Relaxed structures: Ba3SiCl2

In Ba3SiCl2, every Cl atom was replaced by F, Br or I. Each began in the structure of Ba3SiCl2, and the atoms and the lattice relaxed within its symmetry.

Ba3SiCl2 (Immm), relaxed in PBEsol (VASP):
{"group": "Immm", "cell": {"a": 4.694, "b": 6.427, "c": 13.539}, "sites": [["Ba", "2a", 0, 0, 0], ["Ba", "4i", 0, 0, 0.3387], ["Cl", "4j", 0, 0.5, 0.3345], ["Si", "2d", 0, 0.5, 0]]}

Ba3SiF2 (Immm), unstable to distortion according to a learned potential, relaxed in PBEsol (VASP):
{"group": "Immm", "cell": {"a": 4.229, "b": 6.265, "c": 12.227}, "sites": [["Ba", "2a", 0, 0, 0], ["Ba", "4i", 0, 0, 0.3103], ["F", "4j", 0, 0.5, 0.3399], ["Si", "2d", 0, 0.5, 0]]}

Ba3SiBr2 (Immm), relaxed in PBEsol (VASP):
{"group": "Immm", "cell": {"a": 4.763, "b": 6.582, "c": 14.155}, "sites": [["Ba", "2a", 0, 0, 0], ["Ba", "4i", 0, 0, 0.3477], ["Br", "4j", 0, 0.5, 0.3307], ["Si", "2d", 0, 0.5, 0]]}

Ba3SiI2 (Immm), relaxed in PBEsol (VASP):
{"group": "Immm", "cell": {"a": 4.837, "b": 6.802, "c": 15.025}, "sites": [["Ba", "2a", 0, 0, 0], ["Ba", "4i", 0, 0, 0.3589], ["I", "4j", 0, 0.5, 0.3242], ["Si", "2d", 0, 0.5, 0]]}

Ba3SiBr2 (Immm), held on the lattice of Ba3SiCl2, relaxed in r2SCAN (VASP):
{"group": "Immm", "cell": {"a": 4.798, "b": 6.554, "c": 13.869}, "sites": [["Ba", "2a", 0, 0, 0], ["Ba", "4i", 0, 0, 0.3464], ["Br", "4j", 0, 0.5, 0.3307], ["Si", "2d", 0, 0.5, 0]]}

Ba3SiBr2 (Immm), held on the lattice of Ba3SiCl2, relaxed in PBEsol (VASP):
{"group": "Immm", "cell": {"a": 4.693, "b": 6.422, "c": 13.541}, "sites": [["Ba", "2a", 0, 0, 0], ["Ba", "4i", 0, 0, 0.342], ["Br", "4j", 0, 0.5, 0.3318], ["Si", "2d", 0, 0.5, 0]]}
